Relaxed structures: Pnma TcP3(100) on P21/m Zn3Mo2O9(001)

7 cells of TcP3(100) on 2 of Zn3Mo2O9(001), with [02-1] along [100]; the film is strained by +3.2% and −4.8% in the plane and +0.1% along its normal. The learned potential PET-MAD placed the film on the substrate, for up to three pairs of terminations. DFT then relaxed up to 6 Å on each side of the interface, with the rest of the substrate held and the rest of the film rigid, and the same atoms of each slab alone.

The interface (24 Mo, 108 O, 126 P, 42 Tc and 36 Zn atoms), relaxed in r2SCAN+rVV10:
336
Lattice="0 7.7214 0 -14.1818 0 0 0 0 57.6" pbc="T T F"
O -8.866 3.381 6.907
O -1.775 3.381 6.907
O -12.411 4.559 6.983
O -5.32 4.559 6.983
Zn -10.638 3.959 7.064
Zn -7.092 3.959 7.065
Zn -3.547 3.959 7.064
Zn -0.001 3.959 7.065
O -8.87 0.161 8.033
O -1.779 0.161 8.033
Zn -8.865 2.074 8.338
Zn -1.774 2.074 8.338
O -13.85 2.291 8.337
O -10.969 2.291 8.338
O -6.759 2.291 8.337
O -3.878 2.291 8.338
O -10.307 5.458 8.549
O -7.424 5.463 8.544
O -3.216 5.458 8.549
O -0.333 5.463 8.544
Zn -12.412 5.648 8.586
Zn -5.321 5.648 8.586
O -12.409 7.57 8.741
O -5.319 7.57 8.741
Mo -8.867 6.405 8.976
Mo -1.776 6.405 8.976
Mo -12.41 1.564 9.079
Mo -5.319 1.564 9.079
O -8.865 2.199 10.304
O -1.774 2.199 10.304
O -12.408 5.049 10.466
O -5.317 5.049 10.466
O -8.865 6.798 10.687
O -1.774 6.798 10.687
O -12.41 1.802 10.813
O -5.319 1.802 10.813
Mo -8.864 2.426 12.039
Mo -1.773 2.426 12.039
Mo -12.409 5.428 12.176
Mo -5.318 5.428 12.176
O -8.864 4.16 12.333
O -1.773 4.16 12.333
Zn -8.864 6.088 12.506
Zn -1.773 6.088 12.506
O -13.841 6.386 12.616
O -10.976 6.386 12.616
O -6.751 6.386 12.616
O -3.886 6.386 12.616
Zn -12.409 1.994 12.741
Zn -5.318 1.994 12.741
O -10.296 1.674 12.781
O -7.432 1.674 12.781
O -3.205 1.674 12.781
O -0.341 1.674 12.781
O -12.409 3.917 13.084
O -5.318 3.917 13.084
O -8.864 7.024 14.216
O -1.773 7.024 14.216
Zn -10.636 0.067 14.262
Zn -7.091 0.067 14.262
Zn -3.545 0.067 14.262
Zn 0 0.067 14.262
O -12.409 0.83 14.309
O -5.318 0.83 14.309
O -8.864 3.938 15.441
O -1.773 3.938 15.441
O -13.841 6.18 15.744
O -10.977 6.18 15.744
O -6.75 6.18 15.744
O -3.886 6.18 15.744
Zn -8.864 5.861 15.784
Zn -1.773 5.861 15.784
O -10.296 1.468 15.909
O -7.431 1.468 15.909
O -3.205 1.468 15.909
O -0.34 1.468 15.909
Zn -12.409 1.767 16.019
Zn -5.318 1.767 16.019
O -12.409 3.695 16.192
O -5.318 3.695 16.192
Mo -8.864 2.427 16.349
Mo -1.773 2.427 16.349
Mo -12.409 5.428 16.486
Mo -5.318 5.428 16.486
O -8.864 5.999 17.72
O -1.773 5.999 17.72
O -12.409 1.165 17.876
O -5.318 1.165 17.876
O -8.864 2.796 18.067
O -1.773 2.796 18.067
O -12.409 5.683 18.224
O -5.318 5.683 18.224
Mo -8.864 6.253 19.457
Mo -1.773 6.253 19.457
Mo -12.409 1.534 19.594
Mo -5.318 1.534 19.594
O -8.864 0.266 19.751
O -1.773 0.266 19.751
Zn -8.864 2.194 19.925
Zn -1.773 2.194 19.925
O -13.841 2.492 20.035
O -10.976 2.492 20.035
O -6.751 2.492 20.035
O -3.886 2.492 20.035
O -10.296 5.502 20.2
O -7.432 5.502 20.2
O -3.205 5.502 20.2
O -0.341 5.502 20.2
Zn -12.409 5.821 20.16
Zn -5.318 5.821 20.16
O -12.409 0.023 20.503
O -5.318 0.023 20.503
O -8.864 3.13 21.635
O -1.773 3.13 21.635
Zn -10.636 3.894 21.681
Zn -7.091 3.894 21.681
Zn -3.545 3.894 21.681
Zn 0 3.894 21.681
O -12.409 4.658 21.727
O -5.318 4.658 21.727
O -8.864 0.044 22.859
O -1.773 0.044 22.859
O -4.024 2.2 23.006
O -10.985 2.251 22.981
Zn -1.753 1.939 23.127
Zn -8.9 1.954 23.237
O -13.84 2.349 23.238
O -7.481 5.297 23.209
O -0.431 5.303 23.18
O -6.855 2.321 23.385
Zn -12.444 5.638 23.424
O -10.34 5.331 23.464
O -3.273 5.383 23.479
Zn -5.336 5.593 23.462
O -5.481 7.52 23.718
O -12.477 7.568 23.654
Mo -8.847 6.258 23.786
Mo -1.762 6.29 23.792
Mo -12.364 1.585 23.879
Mo -5.358 1.537 23.953
O -2.033 2.094 25.001
O -9.251 1.595 25.189
O -5.509 4.743 25.263
O -12.986 5.2 25.261
O -1.389 6.872 25.412
O -8.584 6.492 25.515
O -12.109 1.998 25.557
O -5.084 1.852 25.671
O -2.456 4.564 26.282
O -11.479 7.117 26.436
Mo -1.677 2.975 26.472
O -8.057 3.698 26.474
O -4.01 6.721 26.544
O -14.155 3.203 26.577
Mo -8.865 2.154 26.805
Mo -4.942 5.276 26.83
Mo -12.71 6.003 26.798
Zn -8.238 5.574 27.163
Zn -1.903 6.434 27.227
Zn -12.275 2.741 27.335
Zn -4.395 1.908 27.428
O -8.015 0.899 27.747
O -14.106 6.786 27.738
O -2.369 1.869 27.78
O -10.293 2.568 27.84
O -6.343 5.913 27.791
O -4.404 3.898 27.94
O -12.068 4.72 27.924
P -1.277 4.218 29.204
P -9.335 5.304 29.205
P -11.311 7.545 29.218
P -5.282 0.921 29.261
P -13.345 1.946 29.256
P -7.265 3.153 29.254
P -3.131 6.386 29.283
Tc -5.519 6.413 30.024
Tc -7.546 0.92 30.07
Tc -1.493 2.004 30.073
Tc -9.591 3.076 30.094
Tc -3.559 4.198 30.135
Tc -11.598 5.28 30.069
Tc -13.621 7.465 30.093
P -13.978 5.223 30.515
P -7.901 6.397 30.494
P -9.921 0.838 30.56
P -3.844 1.958 30.58
P -11.938 3.045 30.566
P -5.893 4.181 30.589
P -1.766 7.478 30.573
P -12.829 0.35 32.116
P -6.764 1.469 32.118
P -0.679 2.558 32.107
P -8.789 3.671 32.115
P -2.706 4.769 32.136
P -10.813 5.878 32.111
P -4.725 6.979 32.09
P -10.642 0.272 32.549
P -4.585 1.37 32.546
P -12.682 2.471 32.542
P -0.518 4.677 32.526
P -8.628 5.794 32.51
P -2.545 6.893 32.544
P -6.61 3.592 32.56
P -7.485 0.901 34.139
P -1.406 2 34.131
P -9.513 3.109 34.135
P -3.431 4.209 34.147
P -11.532 5.31 34.134
P -5.458 6.41 34.12
P -13.56 7.516 34.136
Tc -9.797 0.867 34.637
Tc -3.719 1.97 34.637
Tc -11.823 3.073 34.637
Tc -5.745 4.176 34.637
Tc -13.849 5.279 34.637
Tc -7.771 6.382 34.637
Tc -1.693 7.485 34.637
P -12.154 0.875 35.495
P -6.076 1.978 35.495
P -14.18 3.081 35.495
P -8.102 4.184 35.495
P -2.024 5.287 35.495
P -10.128 6.39 35.495
P -4.05 7.493 35.495
P -1.012 0.32 36.842
P -9.116 1.423 36.842
P -3.038 2.526 36.842
P -11.142 3.629 36.842
P -5.064 4.732 36.842
P -13.168 5.835 36.842
P -7.09 6.939 36.842
Tc -12.837 0.316 37.697
Tc -6.759 1.419 37.697
Tc -0.681 2.522 37.697
Tc -8.785 3.625 37.697
Tc -2.707 4.728 37.697
Tc -10.811 5.831 37.697
Tc -4.733 6.934 37.697
P -10.516 0.345 38.195
P -4.438 1.448 38.195
P -12.542 2.551 38.195
P -6.464 3.654 38.195
P -0.386 4.757 38.195
P -8.49 5.86 38.195
P -2.412 6.963 38.195
P -7.583 0.779 39.815
P -1.505 1.882 39.815
P -9.608 2.985 39.815
P -3.531 4.088 39.815
P -11.634 5.191 39.815
P -5.557 6.294 39.815
P -13.66 7.397 39.815
P -9.764 0.863 40.2
P -3.686 1.966 40.2
P -11.79 3.069 40.2
P -5.712 4.172 40.2
P -13.816 5.275 40.2
P -7.738 6.378 40.2
P -1.66 7.481 40.2
P -12.912 0.198 41.82
P -6.835 1.301 41.82
P -0.757 2.404 41.82
P -8.861 3.507 41.82
P -2.783 4.61 41.82
P -10.886 5.713 41.82
P -4.809 6.817 41.82
Tc -10.589 0.231 42.319
Tc -4.511 1.334 42.319
Tc -12.615 2.437 42.319
Tc -6.537 3.54 42.319
Tc -0.46 4.643 42.319
Tc -8.563 5.746 42.319
Tc -2.486 6.849 42.319
P -8.23 0.221 43.174
P -2.152 1.324 43.174
P -10.255 2.427 43.174
P -4.178 3.53 43.174
P -12.281 4.633 43.174
P -6.204 5.736 43.174
P -0.126 6.839 43.174
P -5.188 0.771 44.525
P -13.292 1.874 44.525
P -7.214 2.977 44.525
P -1.136 4.08 44.525
P -9.24 5.183 44.525
P -3.162 6.286 44.525
P -11.266 7.389 44.525
Tc -7.55 0.784 45.379
Tc -1.472 1.887 45.379
Tc -9.576 2.99 45.379
Tc -3.498 4.093 45.379
Tc -11.602 5.196 45.379
Tc -5.524 6.299 45.379
Tc -13.628 7.402 45.379
P -9.873 0.753 45.879
P -3.796 1.856 45.879
P -11.899 2.959 45.879
P -5.821 4.062 45.879
P -13.925 5.165 45.879
P -7.847 6.269 45.879
P -1.77 7.372 45.879
P -12.826 0.261 47.496
P -6.748 1.364 47.496
P -0.67 2.467 47.496
P -8.774 3.57 47.496
P -2.696 4.673 47.496
P -10.8 5.776 47.496
P -4.722 6.879 47.496
P -10.638 0.181 47.871
P -4.56 1.284 47.871
P -12.664 2.387 47.871
P -6.586 3.49 47.871
P -0.508 4.593 47.871
P -8.612 5.696 47.871
P -2.534 6.799 47.871
P -7.465 0.816 49.53
P -1.387 1.919 49.53
P -9.491 3.022 49.53
P -3.413 4.125 49.53
P -11.517 5.229 49.53
P -5.439 6.332 49.53
P -13.543 7.435 49.53
Tc -9.846 0.752 49.85
Tc -3.768 1.855 49.85
Tc -11.872 2.958 49.85
Tc -5.794 4.061 49.85
Tc -13.898 5.165 49.85
Tc -7.82 6.268 49.85
Tc -1.742 7.371 49.85
P -12.061 0.788 50.745
P -5.983 1.891 50.745
P -14.087 2.994 50.745
P -8.009 4.097 50.745
P -1.931 5.2 50.745
P -10.035 6.303 50.745
P -3.957 7.406 50.745

The strained slab of Pnma TcP3(100) alone (126 P and 42 Tc atoms), relaxed in r2SCAN+rVV10:
168
Lattice="0 7.7214 0 -14.1818 0 0 0 0 34.56" pbc="T T F"
P -5.466 0.86 6.432
P -13.57 1.962 6.431
P -7.492 3.066 6.433
P -1.414 4.168 6.431
P -9.518 5.272 6.433
P -3.44 6.375 6.431
P -11.544 7.478 6.432
Tc -7.692 0.864 7.434
Tc -1.614 1.967 7.433
Tc -9.718 3.07 7.433
Tc -3.64 4.173 7.433
Tc -11.744 5.276 7.433
Tc -5.666 6.379 7.434
Tc -13.77 7.482 7.433
P -10.084 0.808 7.769
P -4.006 1.912 7.769
P -12.11 3.014 7.769
P -6.031 4.118 7.769
P -14.136 5.221 7.769
P -8.057 6.324 7.769
P -1.98 7.427 7.769
P -12.95 0.33 9.411
P -6.872 1.434 9.412
P -0.794 2.536 9.411
P -8.898 3.64 9.411
P -2.819 4.743 9.411
P -10.924 5.845 9.411
P -4.845 6.949 9.412
P -10.765 0.251 9.796
P -4.687 1.354 9.796
P -12.791 2.457 9.797
P -6.713 3.561 9.796
P -0.635 4.663 9.796
P -8.739 5.766 9.796
P -2.661 6.869 9.796
P -7.608 0.868 11.42
P -1.53 1.971 11.42
P -9.634 3.074 11.42
P -3.556 4.177 11.42
P -11.66 5.28 11.42
P -5.582 6.383 11.42
P -13.686 7.486 11.42
Tc -9.918 0.836 11.908
Tc -3.84 1.939 11.908
Tc -11.944 3.042 11.908
Tc -5.866 4.145 11.908
Tc -13.97 5.248 11.908
Tc -7.892 6.351 11.908
Tc -1.815 7.454 11.908
P -12.275 0.844 12.765
P -6.197 1.947 12.765
P -0.119 3.05 12.765
P -8.223 4.153 12.765
P -2.145 5.256 12.765
P -10.249 6.359 12.765
P -4.171 7.462 12.765
P -1.133 0.289 14.113
P -9.237 1.392 14.113
P -3.159 2.495 14.113
P -11.263 3.598 14.113
P -5.185 4.701 14.113
P -13.289 5.804 14.113
P -7.211 6.907 14.113
Tc -12.958 0.285 14.968
Tc -6.88 1.388 14.968
Tc -0.802 2.491 14.968
Tc -8.906 3.594 14.968
Tc -2.828 4.697 14.968
Tc -10.932 5.8 14.968
Tc -4.854 6.903 14.968
P -10.637 0.314 15.465
P -4.559 1.417 15.465
P -12.663 2.52 15.465
P -6.585 3.623 15.465
P -0.507 4.726 15.465
P -8.611 5.829 15.465
P -2.533 6.932 15.465
P -7.704 0.748 17.086
P -1.626 1.851 17.086
P -9.73 2.954 17.086
P -3.652 4.057 17.086
P -11.756 5.16 17.086
P -5.678 6.263 17.086
P -13.782 7.366 17.086
P -9.885 0.831 17.471
P -3.807 1.934 17.471
P -11.911 3.038 17.471
P -5.833 4.141 17.471
P -13.937 5.244 17.471
P -7.859 6.347 17.471
P -1.781 7.45 17.471
P -13.034 0.167 19.09
P -6.956 1.27 19.09
P -0.878 2.373 19.09
P -8.982 3.476 19.09
P -2.904 4.579 19.09
P -11.008 5.682 19.09
P -4.93 6.785 19.09
Tc -10.71 0.2 19.59
Tc -4.633 1.303 19.59
Tc -12.736 2.406 19.59
Tc -6.659 3.509 19.59
Tc -0.581 4.612 19.59
Tc -8.685 5.715 19.59
Tc -2.607 6.818 19.59
P -8.351 0.189 20.444
P -2.273 1.292 20.444
P -10.377 2.396 20.444
P -4.299 3.499 20.444
P -12.403 4.602 20.444
P -6.325 5.705 20.444
P -0.247 6.808 20.444
P -5.309 0.74 21.796
P -13.413 1.843 21.796
P -7.335 2.946 21.796
P -1.257 4.049 21.796
P -9.361 5.152 21.796
P -3.283 6.255 21.796
P -11.387 7.358 21.796
Tc -7.671 0.753 22.649
Tc -1.593 1.856 22.649
Tc -9.697 2.959 22.649
Tc -3.619 4.062 22.649
Tc -11.723 5.165 22.649
Tc -5.645 6.268 22.649
Tc -13.749 7.371 22.649
P -9.994 0.722 23.15
P -3.917 1.825 23.15
P -12.021 2.928 23.15
P -5.943 4.031 23.15
P -14.046 5.134 23.15
P -7.969 6.237 23.15
P -1.891 7.34 23.15
P -12.947 0.23 24.766
P -6.869 1.333 24.766
P -0.791 2.436 24.766
P -8.895 3.539 24.766
P -2.817 4.642 24.766
P -10.921 5.745 24.766
P -4.843 6.848 24.766
P -10.759 0.15 25.141
P -4.681 1.253 25.141
P -12.785 2.356 25.141
P -6.707 3.459 25.141
P -0.629 4.562 25.141
P -8.733 5.665 25.141
P -2.655 6.768 25.141
P -7.586 0.785 26.8
P -1.508 1.888 26.8
P -9.612 2.991 26.8
P -3.534 4.094 26.8
P -11.638 5.197 26.8
P -5.56 6.301 26.8
P -13.664 7.404 26.8
Tc -9.967 0.721 27.12
Tc -3.889 1.824 27.12
Tc -11.993 2.927 27.12
Tc -5.915 4.03 27.12
Tc -14.019 5.133 27.12
Tc -7.941 6.237 27.12
Tc -1.863 7.34 27.12
P -12.182 0.756 28.015
P -6.104 1.859 28.015
P -0.027 2.963 28.015
P -8.13 4.066 28.015
P -2.053 5.169 28.015
P -10.156 6.272 28.015
P -4.079 7.375 28.015

The interface (24 Mo, 108 O, 126 P, 42 Tc and 36 Zn atoms), relaxed in r2SCAN+rVV10:
336
Lattice="0 7.7214 0 -14.1818 0 0 0 0 60.48" pbc="T T F"
O -12.408 5.267 7.727
O -5.317 5.267 7.727
O -8.872 1.805 7.789
O -1.781 1.805 7.789
O -8.862 4.227 9.231
O -1.771 4.227 9.231
Mo -8.865 2.444 9.346
Mo -1.774 2.444 9.346
Mo -12.408 5.644 9.366
Mo -5.318 5.644 9.366
O -13.942 6.542 9.772
O -10.874 6.542 9.773
O -6.851 6.542 9.772
O -3.783 6.542 9.773
Zn -8.864 5.953 9.942
Zn -1.774 5.953 9.942
O -10.379 1.856 10.169
O -7.347 1.854 10.163
O -3.289 1.856 10.169
O -0.256 1.854 10.163
O -12.409 4.128 10.303
O -5.318 4.128 10.303
Zn -12.41 2.271 10.407
Zn -5.319 2.271 10.407
Zn -10.625 0.105 11.474
Zn -7.106 0.112 11.472
Zn -3.534 0.105 11.474
Zn -0.015 0.112 11.472
O -8.863 7.033 11.537
O -1.772 7.033 11.537
O -12.408 0.823 11.666
O -5.317 0.823 11.666
O -8.866 3.938 12.735
O -1.775 3.938 12.735
O -13.836 6.164 13.042
O -10.98 6.163 13.04
O -6.746 6.164 13.042
O -3.89 6.163 13.04
Zn -8.865 5.869 13.102
Zn -1.774 5.869 13.102
O -10.293 1.473 13.227
O -7.434 1.477 13.222
O -3.202 1.473 13.227
O -0.343 1.477 13.222
Zn -12.409 1.754 13.367
Zn -5.318 1.754 13.367
O -12.409 3.695 13.5
O -5.318 3.695 13.5
Mo -8.864 2.427 13.657
Mo -1.773 2.427 13.657
Mo -12.409 5.428 13.794
Mo -5.318 5.428 13.794
O -8.864 5.999 15.027
O -1.773 5.999 15.027
O -12.409 1.165 15.184
O -5.318 1.165 15.184
O -8.864 2.796 15.375
O -1.773 2.796 15.375
O -12.409 5.683 15.531
O -5.318 5.683 15.531
Mo -8.864 6.253 16.765
Mo -1.773 6.253 16.765
Mo -12.409 1.534 16.902
Mo -5.318 1.534 16.902
O -8.864 0.266 17.059
O -1.773 0.266 17.059
Zn -8.864 2.194 17.232
Zn -1.773 2.194 17.232
O -13.841 2.492 17.342
O -10.976 2.492 17.342
O -6.751 2.492 17.342
O -3.886 2.492 17.342
O -10.296 5.502 17.507
O -7.432 5.502 17.507
O -3.205 5.502 17.507
O -0.341 5.502 17.507
Zn -12.409 5.821 17.467
Zn -5.318 5.821 17.467
O -12.409 0.023 17.81
O -5.318 0.023 17.81
O -8.864 3.13 18.942
O -1.773 3.13 18.942
Zn -10.636 3.894 18.989
Zn -7.091 3.894 18.989
Zn -3.545 3.894 18.989
Zn 0 3.894 18.989
O -12.409 4.658 19.035
O -5.318 4.658 19.035
O -8.864 0.044 20.167
O -1.773 0.044 20.167
Zn -8.864 1.967 20.51
Zn -1.773 1.967 20.51
O -13.841 2.286 20.47
O -10.977 2.286 20.47
O -6.75 2.286 20.47
O -3.886 2.286 20.47
O -10.296 5.296 20.635
O -7.431 5.296 20.635
O -3.205 5.296 20.635
O -0.34 5.296 20.635
Zn -12.409 5.594 20.745
Zn -5.318 5.594 20.745
O -12.409 7.522 20.918
O -5.318 7.522 20.918
Mo -8.864 6.254 21.075
Mo -1.773 6.254 21.075
Mo -12.409 1.534 21.212
Mo -5.318 1.534 21.212
O -8.864 2.105 22.446
O -1.773 2.105 22.446
O -12.409 4.992 22.602
O -5.318 4.992 22.602
O -8.864 6.623 22.793
O -1.773 6.623 22.793
O -12.409 1.789 22.95
O -5.318 1.789 22.95
Mo -8.864 2.359 24.183
Mo -1.773 2.359 24.183
Mo -12.409 5.361 24.32
Mo -5.318 5.361 24.32
O -8.875 4.089 24.503
O -1.778 4.094 24.463
Zn -8.876 6.023 24.629
Zn -1.762 6.022 24.638
O -13.836 6.33 24.719
O -3.877 6.311 24.743
O -10.993 6.349 24.755
O -6.756 6.304 24.767
O -10.304 1.608 24.923
O -7.439 1.617 24.929
O -3.203 1.609 24.915
O -0.34 1.62 24.942
Zn -5.314 1.913 24.904
Zn -12.427 1.933 24.953
O -5.314 3.843 25.197
O -12.405 3.867 25.257
O -8.854 6.943 26.332
O -1.744 6.968 26.349
O -5.316 0.717 26.436
Zn -14.164 7.69 26.424
Zn -10.687 7.7 26.39
Zn -7.069 7.672 26.39
Zn -3.542 7.691 26.372
O -12.478 0.808 26.6
O -1.731 3.728 27.503
O -13.88 5.848 27.63
O -3.815 5.986 27.726
O -8.834 3.818 27.848
Zn -1.757 5.641 27.817
Zn -8.821 5.711 27.823
O -10.92 6.034 27.76
O -10.307 1.288 27.935
O -7.341 1.273 28.027
O -3.273 1.281 27.994
O -5.369 3.547 27.96
O -6.786 6.099 28.025
Zn -5.307 1.646 28.225
Mo -8.842 2.147 28.447
O -0.349 1.337 28.515
Zn -12.382 1.601 28.497
Mo -1.88 2.281 28.517
O -12.183 3.557 28.501
Mo -5.262 5.221 28.454
Mo -12.394 5.306 28.473
O -2.401 2.823 30.083
O -12.558 5.985 30.067
O -8.915 2.086 30.168
O -4.947 5.211 30.157
P -1.877 5.617 31.049
P -12.035 1.179 31.07
P -5.878 2.24 31.096
P -9.884 6.68 31.118
P -3.892 0.1 31.152
P -13.98 3.403 31.187
P -7.926 4.578 31.189
Tc -12.189 6.692 32.045
Tc -0.045 1.198 32.119
Tc -8.163 2.326 32.105
Tc -2.069 3.397 32.094
Tc -4.137 5.605 32.097
Tc -6.128 0.104 32.154
Tc -10.178 4.522 32.16
P -0.412 6.649 32.415
P -8.503 0.06 32.49
P -2.436 1.147 32.503
P -10.549 2.264 32.454
P -4.451 3.342 32.451
P -12.553 4.45 32.535
P -6.492 5.574 32.549
P -5.313 0.685 34.124
P -13.432 1.78 34.109
P -7.33 2.886 34.125
P -1.28 3.995 34.123
P -9.368 5.098 34.135
P -3.284 6.193 34.107
P -11.405 7.301 34.093
P -3.127 0.59 34.514
P -11.25 1.695 34.481
P -5.154 2.812 34.488
P -13.282 3.909 34.525
P -7.188 5.005 34.536
P -1.105 6.116 34.475
P -9.225 7.23 34.502
P -6.05 0.124 36.129
P -14.158 1.225 36.127
P -8.069 2.331 36.13
P -1.998 3.439 36.13
P -10.107 4.538 36.135
P -4.018 5.64 36.121
P -12.127 6.746 36.115
Tc -8.361 0.094 36.616
Tc -2.283 1.197 36.616
Tc -10.387 2.3 36.616
Tc -4.309 3.403 36.616
Tc -12.413 4.506 36.616
Tc -6.335 5.609 36.616
Tc -0.257 6.712 36.616
P -10.717 0.102 37.473
P -4.64 1.204 37.473
P -12.743 2.308 37.473
P -6.666 3.411 37.473
P -0.588 4.514 37.473
P -8.692 5.617 37.473
P -2.614 6.72 37.473
P -7.68 0.65 38.821
P -1.602 1.753 38.821
P -9.706 2.856 38.821
P -3.628 3.959 38.821
P -11.732 5.062 38.821
P -5.654 6.165 38.821
P -13.758 7.268 38.821
Tc -5.323 0.646 39.676
Tc -13.427 1.749 39.676
Tc -7.349 2.852 39.676
Tc -1.271 3.955 39.676
Tc -9.375 5.058 39.676
Tc -3.297 6.161 39.676
Tc -11.401 7.264 39.676
P -3.002 0.675 40.173
P -11.106 1.778 40.173
P -5.028 2.881 40.173
P -13.132 3.984 40.173
P -7.054 5.087 40.173
P -0.976 6.19 40.173
P -9.08 7.293 40.173
P -6.146 0.006 41.794
P -0.069 1.109 41.794
P -8.172 2.212 41.794
P -2.095 3.315 41.794
P -10.198 4.418 41.794
P -4.12 5.521 41.794
P -12.224 6.624 41.794
P -8.328 0.089 42.179
P -2.25 1.192 42.179
P -10.354 2.295 42.179
P -4.276 3.398 42.179
P -12.38 4.502 42.179
P -6.302 5.605 42.179
P -0.224 6.708 42.179
P -5.398 0.528 43.798
P -13.502 1.631 43.798
P -7.424 2.734 43.798
P -1.347 3.837 43.798
P -9.45 4.94 43.798
P -3.372 6.043 43.798
P -11.476 7.146 43.798
Tc -3.075 0.561 44.298
Tc -11.179 1.664 44.298
Tc -5.101 2.767 44.298
Tc -13.205 3.87 44.298
Tc -7.127 4.973 44.298
Tc -1.049 6.076 44.298
Tc -9.153 7.179 44.298
P -0.716 0.55 45.152
P -8.819 1.653 45.152
P -2.741 2.757 45.152
P -10.845 3.86 45.152
P -4.768 4.963 45.152
P -12.871 6.066 45.152
P -6.793 7.169 45.152
P -11.856 1.101 46.504
P -5.778 2.204 46.504
P -13.882 3.307 46.504
P -7.804 4.41 46.504
P -1.726 5.513 46.504
P -9.83 6.616 46.504
P -3.752 7.719 46.504
Tc -6.114 0.011 47.358
Tc -0.036 1.114 47.358
Tc -8.14 2.217 47.358
Tc -2.062 3.32 47.358
Tc -10.166 4.423 47.358
Tc -4.088 5.526 47.358
Tc -12.191 6.629 47.358
P -2.359 1.083 47.858
P -10.463 2.186 47.858
P -4.385 3.289 47.858
P -12.489 4.392 47.858
P -6.411 5.495 47.858
P -0.333 6.598 47.858
P -8.437 7.702 47.858
P -5.312 0.591 49.474
P -13.416 1.694 49.474
P -7.338 2.797 49.474
P -1.26 3.9 49.474
P -9.364 5.003 49.474
P -3.286 6.106 49.474
P -11.39 7.209 49.474
P -3.124 0.511 49.849
P -11.228 1.614 49.849
P -5.15 2.717 49.849
P -13.254 3.82 49.849
P -7.176 4.923 49.849
P -1.098 6.026 49.849
P -9.202 7.129 49.849
P -6.029 0.043 51.508
P -14.133 1.146 51.508
P -8.055 2.249 51.508
P -1.977 3.352 51.508
P -10.081 4.455 51.508
P -4.003 5.558 51.508
P -12.107 6.662 51.508
Tc -2.332 1.082 51.828
Tc -10.436 2.185 51.828
Tc -4.358 3.288 51.828
Tc -12.462 4.391 51.828
Tc -6.384 5.494 51.828
Tc -0.306 6.598 51.828
Tc -8.41 7.701 51.828
P -10.625 0.014 52.723
P -4.547 1.117 52.723
P -12.651 2.22 52.723
P -6.573 3.324 52.723
P -0.495 4.427 52.723
P -8.599 5.53 52.723
P -2.521 6.633 52.723
